Relaxed structures: Ia-3 Dy2O3(110) on P-4m2 InGaAs2(112) [zincblende (110)]

2 cells of Dy2O3(110) on 3 of InGaAs2(112), with [001] along [20-1]; the film is strained by −3.6% and −4.3% in the plane and +3.8% along its normal. The learned potential PET-MAD placed the film on the substrate, for up to three pairs of terminations. DFT then relaxed up to 6 Å on each side of the interface, with the rest of the substrate held and the rest of the film rigid, and the same atoms of each slab alone.

The strained slab of Ia-3 Dy2O3(110) alone (80 Dy and 120 O atoms), relaxed in r2SCAN+rVV10:
200
Lattice="5.8388 8.3214 0 -11.6777 8.3214 0 0 0 32" pbc="T T F"
O -3.36 3.45 7.145
O -6.523 4.807 7.072
O 2.235 4.807 7.072
O -5.165 7.492 7.126
Dy -3.008 7.472 7.098
O 3.593 7.492 7.126
O -6.279 11.773 7.146
Dy -5.928 15.792 7.098
O -9.647 7.138 7.275
O -0.889 7.139 7.276
Dy -5.532 9.668 7.328
Dy 3.226 9.667 7.328
Dy 0.235 5.347 7.383
Dy -2.684 13.668 7.383
O -0.322 1.187 7.464
O -7.604 9.271 7.51
O 1.155 9.27 7.512
O -3.242 9.51 7.463
Dy -8.417 11.31 7.586
Dy 0.341 11.309 7.586
Dy -5.593 6.141 8.766
Dy 3.165 6.141 8.767
O -0.643 4.139 8.876
O -3.279 6.37 8.936
O -3.562 12.46 8.876
O -6.199 14.691 8.936
Dy -8.72 8.291 9.06
Dy 0.038 8.291 9.061
O -9.654 10.281 9.131
O -0.896 10.281 9.131
Dy -2.834 4.131 9.171
O -7.734 6.28 9.174
O 1.023 6.28 9.175
Dy -5.754 12.453 9.172
O -2.387 1.919 9.43
O -5.307 10.24 9.43
Dy -0.093 2.092 9.491
O -5.019 4.076 9.464
Dy -3.013 10.414 9.491
O -7.939 12.398 9.465
Dy -0.083 5.288 10.86
O -5.369 6.982 10.931
O 3.389 6.982 10.931
O -7.741 9.266 10.937
O 1.017 9.266 10.937
Dy -3.002 13.61 10.86
O -9.7 7.364 10.984
O -0.942 7.363 10.984
Dy -3.078 6.923 11.117
Dy -8.834 11.149 11.111
Dy -0.076 11.149 11.111
Dy -5.997 15.244 11.117
O -0.439 0.762 11.247
O -3.358 9.083 11.247
O 0.711 3.299 11.289
O -2.214 4.805 11.26
O -2.208 11.621 11.289
O -5.133 13.127 11.26
Dy -5.625 9.171 11.384
Dy 3.134 9.171 11.384
O -5.095 4.11 12.724
O -8.015 12.431 12.724
O -8.003 5.891 12.82
O 0.755 5.891 12.82
Dy -8.58 8.115 12.775
Dy 0.179 8.115 12.775
Dy 0.063 2.033 13.047
O -2.119 2.312 12.976
Dy -5.777 6.194 13.047
Dy 2.981 6.194 13.047
Dy -2.857 10.355 13.047
O -5.038 10.634 12.976
O -9.434 10.074 13.12
O -0.675 10.074 13.12
Dy -2.975 4.271 13.319
O -3.551 6.497 13.274
Dy -5.895 12.593 13.319
O -6.47 14.818 13.274
O -6.458 8.276 13.369
O 2.3 8.276 13.369
Dy -8.859 11.512 14.709
Dy -0.1 11.512 14.709
O -0.569 0.771 14.826
O -9.312 7.583 14.85
O -0.554 7.583 14.85
O -3.488 9.092 14.826
O 0.561 3.292 14.871
O -2.359 11.614 14.871
Dy 0.276 5.462 14.989
Dy -5.621 9.546 14.985
Dy 3.138 9.546 14.985
Dy -2.643 13.784 14.989
O -3.824 3.095 15.142
O -1.857 5.019 15.104
O -6.21 5.381 15.13
O 2.549 5.381 15.13
O -6.743 11.416 15.142
O -4.777 13.34 15.104
Dy -2.706 7.115 15.264
Dy -5.626 15.437 15.264
Dy 0.249 1.967 16.648
O -6.508 8.317 16.603
O 2.25 8.317 16.603
Dy -2.67 10.289 16.648
O -9.147 10.482 16.692
O -0.389 10.482 16.692
Dy -2.856 4.111 16.927
O -3.839 6.081 16.865
Dy -8.697 8.274 16.927
Dy 0.061 8.274 16.927
Dy -5.776 12.432 16.927
O -6.759 14.402 16.865
O -1.874 2.141 16.99
O -4.794 10.462 16.99
O -8.246 6.065 17.16
O 0.513 6.065 17.16
Dy -5.965 6.261 17.203
Dy 2.793 6.261 17.203
O -10.885 8.231 17.25
O -2.127 8.231 17.25
Dy -5.93 9.43 18.59
Dy 2.829 9.43 18.59
O 0.494 2.846 18.724
O -3.858 3.207 18.749
O -1.89 5.13 18.711
O -2.425 11.167 18.724
O -6.777 11.528 18.749
O -4.81 13.451 18.711
Dy -3.014 7 18.867
Dy -8.911 11.085 18.863
Dy -0.152 11.085 18.863
Dy -5.933 15.321 18.867
O -6.276 4.935 18.982
O 2.482 4.935 18.982
O -5.147 7.456 19.028
O 3.612 7.456 19.028
O -8.081 8.963 19.004
O 0.677 8.963 19.004
Dy 0.227 5.037 19.144
Dy -2.693 13.358 19.144
Dy -2.742 3.945 20.547
O -10.917 8.273 20.469
O -2.159 8.273 20.469
Dy -5.661 12.266 20.547
O -2.168 1.729 20.584
O -5.088 10.05 20.584
O -7.953 6.477 20.744
O 0.805 6.477 20.744
Dy 0.067 2.044 20.797
Dy -5.781 6.175 20.803
Dy 2.977 6.175 20.803
Dy -2.853 10.365 20.797
O -3.597 5.906 20.863
O -6.516 14.227 20.863
O -0.615 4.132 21.145
Dy -8.812 8.448 21.055
Dy -0.054 8.448 21.055
O -9.383 10.673 21.065
O -0.625 10.673 21.065
O -3.534 12.453 21.145
Dy -3.039 7.323 22.467
Dy -5.959 15.644 22.467
O -3.489 3.416 22.63
O -6.391 4.93 22.625
O 2.368 4.93 22.625
O -5.28 7.455 22.584
O 3.479 7.455 22.584
O -6.408 11.737 22.63
Dy 0.24 5.371 22.82
Dy -5.589 9.609 22.774
Dy 3.169 9.609 22.774
Dy -2.679 13.693 22.82
O -0.363 1.227 22.867
O -9.654 7.25 22.876
O -0.896 7.25 22.876
O -7.74 9.184 22.913
O 1.019 9.184 22.913
O -3.282 9.549 22.867
Dy -8.597 11.266 23.204
Dy 0.162 11.266 23.204
O -0.644 4.088 24.329
O -3.563 12.409 24.329
Dy -5.549 6.079 24.373
Dy 3.209 6.079 24.373
O -3.288 6.303 24.388
O -6.208 14.625 24.388
Dy -8.745 8.213 24.534
Dy 0.013 8.213 24.534
Dy -2.884 4.125 24.613
Dy -5.803 12.447 24.613
Dy -0.206 2.117 24.819
O -7.595 6.49 24.782
O 1.163 6.49 24.782
O -9.763 10.093 24.785
O -1.004 10.093 24.785
Dy -3.125 10.439 24.819
O -2.362 1.884 24.895
O -4.999 4.097 24.948
O -5.282 10.205 24.895
O -7.919 12.419 24.948

The interface (66 As, 80 Dy, 33 Ga, 33 In and 120 O atoms), relaxed in r2SCAN+rVV10:
332
Lattice="5.8388 8.3214 0 -11.6777 8.3214 0 0 0 56" pbc="T T F"
As -1.529 1.678 7.218
As -7.367 9.999 7.218
As -1.529 9.999 7.218
As -7.596 6.077 7.379
As -1.758 6.077 7.379
As 4.081 6.077 7.379
In -0.413 3.92 7.957
Ga -6.257 8.002 8.023
Ga -0.419 8.002 8.023
Ga 5.42 8.002 8.023
In -6.252 12.241 7.957
In -0.413 12.241 7.957
In -8.735 10.122 9.492
In -2.896 10.122 9.492
In 2.943 10.122 9.492
Ga -2.912 5.968 9.569
Ga 2.927 5.968 9.569
As -10.212 7.96 9.559
As -4.373 7.96 9.559
As 1.466 7.96 9.559
Ga -2.912 14.289 9.569
As -4.363 3.971 9.727
As 1.476 3.971 9.727
As -4.363 12.292 9.727
As -7.308 5.916 11.61
As -1.469 5.916 11.61
As -7.308 14.237 11.61
Ga -0.017 3.903 11.723
In -5.857 8.094 11.728
In -0.018 8.094 11.728
Ga -5.856 12.225 11.723
Ga -0.017 12.225 11.723
In -5.857 16.416 11.728
As -1.506 1.921 11.752
As -7.345 10.242 11.752
As -1.506 10.242 11.752
As -4.379 3.852 13.699
As 1.46 3.852 13.699
As -4.379 12.174 13.699
In -2.919 6.018 13.782
In 2.919 6.018 13.782
Ga -8.758 10.178 13.782
Ga -2.919 10.178 13.782
Ga 2.919 10.178 13.782
In -2.919 14.339 13.782
As -10.218 8.183 13.866
As -4.379 8.183 13.866
As 1.46 8.183 13.866
As -1.46 1.804 15.779
As -7.299 10.125 15.779
As -1.46 10.125 15.779
In 0 3.969 15.863
As -7.299 6.135 15.946
As -1.46 6.135 15.946
Ga -5.839 8.13 15.863
Ga 0 8.13 15.863
In -5.839 12.291 15.863
In 0 12.291 15.863
As -7.299 14.456 15.946
Ga -5.839 16.451 15.863
Ga -2.919 6.082 17.943
Ga 2.919 6.082 17.943
As -10.218 8.077 17.859
As -4.379 8.077 17.859
As 1.46 8.077 17.859
In -8.758 10.242 17.943
In -2.919 10.242 17.943
In 2.919 10.242 17.943
Ga -2.919 14.403 17.943
As -4.379 4.086 18.026
As 1.46 4.086 18.026
As -4.379 12.408 18.026
As -7.299 6.028 19.939
As -1.46 6.028 19.939
As -7.299 14.35 19.939
Ga 0 4.033 20.023
In -5.839 8.194 20.023
In 0 8.194 20.023
Ga -5.839 12.354 20.023
Ga 0 12.354 20.023
In -5.839 16.515 20.023
As -1.46 2.038 20.107
As -7.299 10.359 20.107
As -1.46 10.359 20.107
As -4.379 3.98 22.019
As 1.46 3.98 22.019
As -4.379 12.301 22.019
In -2.919 6.145 22.103
In 2.919 6.145 22.103
Ga -8.758 10.306 22.103
Ga -2.919 10.306 22.103
Ga 2.919 10.306 22.103
In -2.919 14.467 22.103
As -10.218 8.311 22.187
As -4.379 8.311 22.187
As 1.46 8.311 22.187
As -1.476 1.894 24.096
Ga -5.883 8.253 24.134
As -1.477 10.236 24.092
In -0.049 12.421 24.127
In -0.006 4.051 24.156
As -1.401 6.269 24.219
Ga 0.035 8.272 24.207
As -7.35 10.24 24.154
In -5.842 12.392 24.203
Ga -5.835 16.551 24.197
As 4.375 6.243 24.272
As -7.356 6.258 24.316
As -4.338 8.217 26.079
As -4.258 4.257 26.179
Ga -2.843 6.256 26.197
As 1.526 4.173 26.3
Ga 2.936 6.223 26.289
As -10.303 8.14 26.289
As 1.415 8.17 26.275
In 2.906 10.319 26.269
In -2.914 10.415 26.272
In -8.777 10.255 26.393
As -4.45 12.517 26.418
Ga -2.968 14.502 26.375
Ga -0.427 4.122 27.694
Ga -0.282 12.536 27.663
In -6.19 8.222 27.839
In 5.4 8.284 28.232
As -1.664 6.117 28.333
Ga -6.03 12.29 28.335
In -0.161 8.315 28.419
As -1.465 10.629 28.4
As -1.652 2.214 28.544
As -7.466 6.043 28.515
As 4.041 6.023 28.468
As -7.44 10.334 28.68
O -5.209 12.272 29.999
O 0.701 8.599 30.346
O 0.304 1.729 30.875
O -2.704 3.553 31.028
Dy -3.158 5.669 30.959
O -2.595 10.068 30.984
Dy -3.144 12.151 31.014
Dy -6 14.086 31.022
O -4.208 7.557 31.115
Dy -0.424 3.767 31.155
O 4.72 7.662 31.171
Dy 2.573 7.839 31.17
O -8.42 8.252 31.205
Dy -6.366 7.787 31.257
Dy -9.321 10.184 31.399
Dy -0.513 10.196 31.399
O -1.015 12.365 31.42
O 1.726 4.073 31.462
O -1.165 5.884 31.57
O -4.091 14.013 31.808
Dy -3.489 9.047 32.62
Dy -0.554 0.817 32.703
O 1.86 6.712 32.849
O -5.773 9.172 32.856
O 2.994 9.15 32.851
O -6.859 13.411 32.883
O -3.958 5.183 32.985
O -6.884 6.653 32.973
Dy -3.133 3.033 33.062
Dy -0.29 7.028 33.143
Dy -9.03 7.166 33.084
O -1.299 8.924 33.116
Dy -6.027 11.337 33.142
O -3.815 11.302 33.108
O -0.857 2.994 33.2
O -10.149 9.05 33.245
O -8.159 10.921 33.22
O 0.585 10.88 33.244
Dy 2.628 4.658 33.317
Dy -6.091 4.655 33.365
O -1.147 5.88 34.735
Dy -6.045 7.875 34.737
Dy 2.704 7.883 34.719
O -3.762 8.081 34.761
O 4.974 8.058 34.759
O -4.078 14.211 34.755
O 1.514 3.672 34.961
Dy -3.356 5.848 35.034
Dy -9.185 10.011 35.017
Dy -0.44 9.98 35.007
O -1.41 11.956 34.963
Dy -6.259 14.193 35.012
O -8.178 8.05 35.093
O 0.574 8.017 35.089
O -5.83 11.921 35.214
O -2.892 3.644 35.266
Dy -0.617 3.815 35.299
O 3.218 5.831 35.316
Dy -3.524 12.153 35.261
O -5.541 5.833 35.37
Dy -9.337 6.998 36.678
Dy -0.578 6.998 36.678
O -5.832 8.735 36.812
O 2.926 8.735 36.812
O -10.184 9.097 36.838
O -1.426 9.097 36.838
O -8.217 11.02 36.799
O 0.541 11.02 36.799
Dy 2.338 4.568 36.956
Dy -3.559 8.653 36.951
Dy 5.199 8.653 36.951
Dy -0.582 12.89 36.956
O -0.925 2.503 37.071
O 0.205 5.024 37.116
O -2.73 6.531 37.092
O -3.844 10.825 37.071
O -2.715 13.345 37.116
O -5.649 14.853 37.092
Dy -3.18 2.605 37.232
Dy -6.1 10.927 37.232
O -5.583 5.839 38.571
O 3.175 5.839 38.571
Dy -9.067 9.844 38.621
Dy -0.309 9.844 38.621
O -8.491 7.62 38.666
O 0.268 7.62 38.666
O -2.607 4.042 38.822
O -5.526 12.363 38.822
Dy -0.425 3.763 38.894
Dy -6.265 7.923 38.894
Dy 2.493 7.923 38.894
Dy -3.344 12.084 38.894
O 1.756 3.482 38.967
O -1.163 11.803 38.967
O -4.038 8.226 39.121
O 4.72 8.226 39.121
Dy -3.463 6 39.166
O -6.946 10.005 39.216
O 1.813 10.005 39.216
Dy -6.382 14.322 39.166
Dy -6.427 4.92 40.556
Dy 2.331 4.92 40.556
O -1.056 2.5 40.673
O 0.073 5.021 40.717
O -9.799 9.312 40.697
O -1.041 9.312 40.697
O -3.976 10.821 40.673
O -2.846 13.343 40.717
Dy -3.189 2.954 40.832
Dy -8.97 7.191 40.836
Dy -0.211 7.191 40.836
Dy -6.108 11.275 40.832
O -4.311 4.824 40.989
O -2.345 6.748 40.95
O -6.697 7.11 40.976
O 2.061 7.11 40.976
O -7.231 13.146 40.989
O -5.264 15.069 40.95
Dy -0.275 0.523 41.111
Dy -3.194 8.844 41.111
O -6.996 10.046 42.45
O 1.763 10.046 42.45
Dy -0.238 3.697 42.495
O 2.043 3.89 42.539
Dy -3.158 12.018 42.495
O -0.877 12.211 42.539
O -4.327 7.81 42.712
O 4.431 7.81 42.712
O -2.362 3.87 42.837
Dy -3.344 5.84 42.774
Dy -9.185 10.004 42.773
Dy -0.427 10.004 42.773
O -5.281 12.191 42.837
Dy -6.263 14.161 42.774
O -8.733 7.794 43.006
O 0.025 7.794 43.006
Dy -6.453 7.99 43.05
Dy 2.306 7.99 43.05
O 0.305 1.639 43.097
O -2.615 9.96 43.097
Dy -3.515 2.822 44.445
Dy -6.434 11.143 44.445
O -2.38 6.875 44.543
O -5.3 15.197 44.543
O 0.001 4.592 44.558
O -4.358 4.931 44.572
O -2.918 12.914 44.558
O -7.277 13.252 44.572
Dy -0.59 0.425 44.724
Dy 2.275 4.487 44.7
Dy -3.509 8.746 44.724
Dy -0.644 12.809 44.7
O -6.77 6.662 44.843
O 1.988 6.662 44.843
O -5.646 9.17 44.886
O 3.112 9.17 44.886
O -8.59 10.666 44.89
O 0.169 10.666 44.89
Dy -9.011 6.779 44.966
Dy -0.253 6.779 44.966
O 0.263 1.702 46.366
O -2.658 3.484 46.406
Dy -3.253 5.708 46.353
O -2.657 10.024 46.366
O -5.578 11.806 46.406
Dy -6.172 14.029 46.353
O -8.461 8.188 46.633
O 0.298 8.188 46.633
Dy -0.422 3.785 46.661
O -4.067 7.673 46.714
O 4.691 7.673 46.714
Dy -3.341 12.107 46.661
Dy -6.248 7.92 46.758
Dy 2.51 7.92 46.758
O 1.836 4.113 46.886
O -1.083 12.435 46.886
O -1.132 5.861 46.95
O -4.052 14.182 46.95
Dy -9.283 10.169 47.062
Dy -0.524 10.169 47.062
Dy -0.607 0.889 48.263
Dy -3.526 9.21 48.263
O -5.716 9.301 48.312
O 3.042 9.301 48.312
O -3.973 5.191 48.395
Dy -9.075 7.116 48.447
Dy -0.317 7.116 48.447
O -6.893 13.513 48.395
Dy -3.109 3.071 48.524
Dy -6.029 11.393 48.524
O -7.017 6.637 48.555
O 1.742 6.637 48.555
O -0.878 3.067 48.689
Dy -5.991 4.752 48.737
Dy 2.767 4.752 48.737
O -8.201 11.044 48.734
O 0.557 11.044 48.734
O -3.797 11.388 48.689
O -10.242 8.817 48.769
O -1.484 8.817 48.769

The strained slab of Ia-3 Dy2O3(110) alone (80 Dy and 120 O atoms), relaxed in r2SCAN+rVV10:
200
Lattice="5.8388 8.3214 0 -11.6777 8.3214 0 0 0 32" pbc="T T F"
O 0.261 1.753 7.057
O -2.68 3.492 7.136
O -2.659 10.074 7.057
O -5.6 11.813 7.136
Dy -3.202 5.611 7.207
O -8.323 8.39 7.228
O 0.436 8.391 7.228
Dy -6.122 13.932 7.207
O -4.189 7.524 7.261
O 4.569 7.524 7.261
Dy -0.412 3.756 7.416
Dy -3.331 12.077 7.416
Dy -6.315 7.85 7.487
Dy 2.443 7.848 7.487
O 1.771 4.107 7.617
Dy -9.365 10.198 7.645
Dy -0.606 10.198 7.645
O -1.149 12.428 7.617
O -1.216 5.854 7.719
O -4.135 14.175 7.719
Dy -0.589 0.715 8.796
Dy -3.508 9.037 8.796
O -3.958 5.159 9.147
O -6.914 6.677 9.132
O 1.843 6.677 9.133
O -5.759 9.141 9.093
O 3 9.141 9.092
O -6.878 13.481 9.147
Dy -3.141 3.002 9.244
Dy -9.058 7.152 9.199
Dy -0.3 7.152 9.2
Dy -6.06 11.323 9.244
O -0.863 2.933 9.388
O -10.161 9.026 9.372
O -1.403 9.025 9.372
O -8.19 10.918 9.428
O 0.569 10.918 9.428
O -3.782 11.254 9.388
Dy -6.128 4.667 9.549
Dy 2.631 4.667 9.549
O -1.151 5.902 10.864
Dy -6.068 7.871 10.946
Dy 2.69 7.871 10.946
O -3.786 8.066 10.937
O 4.973 8.067 10.937
O -4.07 14.223 10.864
O 1.496 3.666 11.152
Dy -3.343 5.86 11.21
O -8.212 8.045 11.249
O 0.546 8.045 11.25
Dy -9.213 10.004 11.207
Dy -0.455 10.004 11.207
O -1.423 11.988 11.152
Dy -6.262 14.182 11.21
O -2.906 3.638 11.425
O -5.825 11.96 11.425
Dy -0.631 3.838 11.469
O -5.543 5.828 11.534
O 3.215 5.828 11.534
Dy -3.55 12.16 11.469
Dy -9.347 7.007 12.86
Dy -0.588 7.007 12.86
O -5.842 8.744 12.993
O 2.916 8.744 12.993
O -10.194 9.105 13.019
O -1.436 9.105 13.019
O -8.227 11.028 12.981
O 0.531 11.028 12.981
Dy 2.328 4.577 13.137
Dy -3.57 8.662 13.133
Dy 5.189 8.662 13.133
Dy -0.592 12.898 13.137
O -0.935 2.512 13.252
O 0.195 5.033 13.297
O -2.74 6.54 13.274
O -3.854 10.833 13.252
O -2.725 13.354 13.297
O -5.659 14.861 13.274
Dy -3.19 2.614 13.414
Dy -6.11 10.935 13.414
O -5.593 5.847 14.752
O 3.165 5.847 14.752
O -8.501 7.629 14.848
O 0.257 7.629 14.848
Dy -9.077 9.853 14.803
Dy -0.319 9.853 14.803
O -2.617 4.05 15.004
O -5.536 12.372 15.004
O 1.746 3.49 15.149
Dy -0.435 3.771 15.076
Dy -6.275 7.931 15.075
Dy 2.483 7.931 15.075
O -1.173 11.812 15.149
Dy -3.354 12.093 15.076
Dy -3.473 6.009 15.348
O -4.048 8.235 15.303
O 4.71 8.235 15.303
Dy -6.393 14.33 15.348
O -6.956 10.014 15.398
O 1.803 10.014 15.398
Dy -6.437 4.929 16.738
Dy 2.321 4.928 16.738
O -1.067 2.508 16.854
O 0.063 5.03 16.899
O -9.809 9.321 16.878
O -1.051 9.321 16.878
O -3.986 10.83 16.854
O -2.857 13.351 16.899
Dy -3.199 2.962 17.014
Dy -8.98 7.2 17.017
Dy -0.221 7.2 17.017
Dy -6.119 11.284 17.014
O -2.355 6.756 17.132
O -5.274 15.078 17.132
O -4.321 4.833 17.171
O -6.707 7.119 17.158
O 2.051 7.119 17.158
O -7.241 13.154 17.171
Dy -0.285 0.532 17.292
Dy -3.204 8.853 17.292
O -7.006 10.054 18.631
O 1.752 10.054 18.631
Dy -0.248 3.705 18.677
O 2.033 3.899 18.721
Dy -3.168 12.027 18.677
O -0.887 12.22 18.721
O -4.337 7.819 18.893
O 4.421 7.819 18.893
O -2.372 3.878 19.019
Dy -3.354 5.848 18.956
Dy -9.195 10.012 18.955
Dy -0.437 10.012 18.955
O -5.291 12.2 19.019
Dy -6.273 14.17 18.956
O -8.743 7.803 19.188
O 0.015 7.803 19.188
Dy -6.463 7.998 19.232
Dy 2.295 7.998 19.232
O 0.295 1.647 19.278
O -2.625 9.969 19.278
Dy -3.525 2.83 20.627
Dy -6.444 11.152 20.627
O -0.009 4.601 20.739
O -2.391 6.884 20.725
O -2.928 12.922 20.739
O -5.31 15.205 20.725
O -4.368 4.94 20.753
O -7.287 13.261 20.753
Dy -0.6 0.433 20.906
Dy 2.265 4.496 20.882
Dy -3.52 8.755 20.906
Dy -0.654 12.817 20.882
O -6.78 6.67 21.025
O 1.978 6.67 21.025
Dy -9.021 6.787 21.148
Dy -0.263 6.787 21.148
O -5.656 9.179 21.067
O 3.102 9.179 21.067
O -8.6 10.674 21.071
O 0.158 10.674 21.071
O 0.253 1.711 22.548
Dy -3.263 5.716 22.534
O -2.667 10.032 22.548
Dy -6.182 14.038 22.534
O -2.668 3.493 22.587
O -5.588 11.814 22.587
Dy -0.432 3.794 22.843
O -8.471 8.196 22.815
O 0.288 8.196 22.815
Dy -3.351 12.116 22.843
O -4.077 7.681 22.896
O 4.681 7.681 22.896
Dy -6.258 7.929 22.94
Dy 2.5 7.929 22.94
O 1.826 4.122 23.068
O -1.142 5.869 23.132
O -1.093 12.443 23.068
O -4.062 14.191 23.132
Dy -9.293 10.177 23.244
Dy -0.534 10.177 23.244
Dy -0.617 0.897 24.444
Dy -3.537 9.219 24.444
O -5.726 9.309 24.494
O 3.032 9.309 24.494
O -3.983 5.2 24.576
Dy -9.085 7.124 24.629
Dy -0.327 7.124 24.629
O -6.903 13.521 24.576
Dy -3.119 3.08 24.705
O -7.027 6.646 24.736
O 1.731 6.645 24.736
Dy -6.039 11.401 24.705
O -0.888 3.075 24.871
Dy -6.001 4.76 24.919
Dy 2.757 4.76 24.919
O -8.211 11.053 24.916
O 0.547 11.053 24.916
O -3.807 11.397 24.871
O -10.252 8.826 24.95
O -1.494 8.826 24.95
